Relaxed structures: Fm-3m ZrC(100) on F-43m ZnS(100)

5 cells of ZrC(100) on 4 of ZnS(100), with [031] along [01-1]; the film is strained by +2.1% and +2.1% in the plane and −0.7% along its normal. The learned potential PET-MAD placed the film on the substrate, for up to three pairs of terminations. DFT then relaxed up to 6 Å on each side of the interface, with the rest of the substrate held and the rest of the film rigid, and the same atoms of each slab alone.

The strained slab of Fm-3m ZrC(100) alone (25 C and 25 Zr atoms), relaxed in r2SCAN+rVV10:
50
Lattice="0 7.595 0 -7.595 0 0 0 0 22.4" pbc="T T F"
Zr -5.322 0.194 6.622
C -0.006 0.953 6.588
Zr -2.284 1.713 6.622
C -4.563 2.472 6.588
Zr -6.841 3.232 6.622
C -1.525 3.991 6.588
Zr -3.803 4.751 6.622
C -6.082 5.51 6.588
Zr -0.765 6.27 6.622
C -3.044 7.029 6.588
C -5.322 0.194 8.852
Zr -0.006 0.953 8.874
C -2.284 1.712 8.852
Zr -4.563 2.472 8.874
C -6.841 3.232 8.852
Zr -1.525 3.991 8.874
C -3.803 4.75 8.852
Zr -6.082 5.51 8.874
C -0.765 6.27 8.852
Zr -3.044 7.029 8.874
Zr -5.322 0.194 11.201
C -0.006 0.953 11.201
Zr -2.284 1.713 11.201
C -4.563 2.472 11.201
Zr -6.841 3.232 11.201
C -1.525 3.991 11.201
Zr -3.803 4.751 11.201
C -6.082 5.51 11.201
Zr -0.765 6.27 11.201
C -3.044 7.029 11.201
C -5.325 0.192 13.54
Zr -0.007 0.955 13.505
C -2.287 1.711 13.54
Zr -4.564 2.474 13.505
C -6.844 3.23 13.54
Zr -1.526 3.993 13.505
C -3.806 4.749 13.54
Zr -6.083 5.512 13.505
C -0.768 6.268 13.54
Zr -3.045 7.031 13.505
Zr -5.326 0.193 15.772
C -0.005 0.95 15.841
Zr -2.288 1.712 15.772
C -4.562 2.469 15.841
Zr -6.845 3.231 15.772
C -1.524 3.988 15.841
Zr -3.807 4.75 15.772
C -6.081 5.507 15.841
Zr -0.769 6.269 15.772
C -3.043 7.026 15.841

The interface (25 C, 28 S, 28 Zn and 25 Zr atoms), relaxed in r2SCAN+rVV10:
106
Lattice="0 7.595 0 -7.595 0 0 0 0 44.8" pbc="T T F"
S -0.004 1.899 6.99
S -3.802 5.696 6.99
Zn -0.004 0.452 8.599
Zn -0.002 3.349 8.598
Zn -3.801 4.25 8.599
Zn -3.8 7.146 8.598
S -5.699 0.003 9.861
S -1.905 0.003 9.863
S -5.702 3.801 9.863
S -1.901 3.8 9.861
Zn -5.673 1.902 11.215
Zn -1.927 1.902 11.217
Zn -5.725 5.699 11.217
Zn -1.876 5.699 11.215
S -0.003 1.899 12.543
S -3.8 5.696 12.543
S -3.8 1.899 12.572
S -0.003 5.697 12.572
Zn -3.798 0 13.898
Zn 0 0 13.898
Zn -3.798 3.798 13.898
Zn 0 3.798 13.898
S -5.696 0 15.241
S -1.899 0 15.241
S -5.696 3.798 15.241
S -1.899 3.798 15.241
Zn -5.696 1.899 16.583
Zn -1.899 1.899 16.583
Zn -5.696 5.696 16.583
Zn -1.899 5.696 16.583
S -3.798 1.899 17.926
S 0 1.899 17.926
S -3.798 5.696 17.926
S 0 5.696 17.926
Zn -3.798 0 19.268
Zn 0 0 19.268
Zn -3.798 3.798 19.268
Zn 0 3.798 19.268
S -5.697 3.795 20.612
S -1.899 3.794 20.632
S -5.696 7.59 20.613
S -1.899 7.592 20.604
Zn -5.685 1.903 21.958
Zn -1.892 1.87 21.968
Zn -5.709 5.684 21.962
Zn -1.915 5.718 21.967
S -7.574 1.668 23.309
S -3.793 2.069 23.32
S -0.013 5.517 23.32
S -3.821 5.919 23.316
Zn -0.399 3.531 24.527
Zn -3.398 4.059 24.534
Zn -4.113 0.268 24.712
Zn -7.298 7.324 24.706
S -1.902 3.752 26.094
S -5.707 7.581 26.206
Zr -6.492 1.51 28.523
Zr -3.427 2.991 28.538
C -5.714 3.774 28.488
Zr -0.406 4.557 28.535
Zr -4.935 6.039 28.522
C -4.113 0.79 28.564
C -1.089 2.198 28.573
C -2.743 5.349 28.571
C -7.312 6.758 28.561
Zr -1.916 7.572 28.601
Zr -4.207 0.74 30.818
C -6.461 1.493 30.793
Zr -1.151 2.263 30.824
C -3.435 3.022 30.792
Zr -5.714 3.775 30.817
C -0.398 4.527 30.791
Zr -2.682 5.286 30.823
C -4.967 6.055 30.793
Zr -7.221 6.809 30.818
C -1.916 7.571 30.818
C -4.195 0.736 33.147
Zr -6.474 1.496 33.147
C -1.157 2.255 33.147
Zr -3.436 3.015 33.147
C -5.714 3.774 33.147
Zr -0.398 4.534 33.147
C -2.676 5.293 33.147
Zr -4.955 6.053 33.147
C -7.233 6.812 33.147
Zr -1.917 7.572 33.147
Zr -4.196 0.738 35.451
C -6.476 1.494 35.486
Zr -1.158 2.257 35.451
C -3.438 3.013 35.486
Zr -5.715 3.776 35.451
C -0.4 4.532 35.486
Zr -2.677 5.295 35.451
C -4.957 6.051 35.486
Zr -7.234 6.814 35.451
C -1.919 7.57 35.486
Zr -6.477 1.495 37.718
Zr -3.439 3.014 37.718
Zr -0.401 4.533 37.718
Zr -4.958 6.052 37.718
Zr -1.92 7.571 37.718
C -4.194 0.733 37.787
C -1.157 2.252 37.787
C -5.713 3.771 37.787
C -2.675 5.29 37.787
C -7.232 6.809 37.787
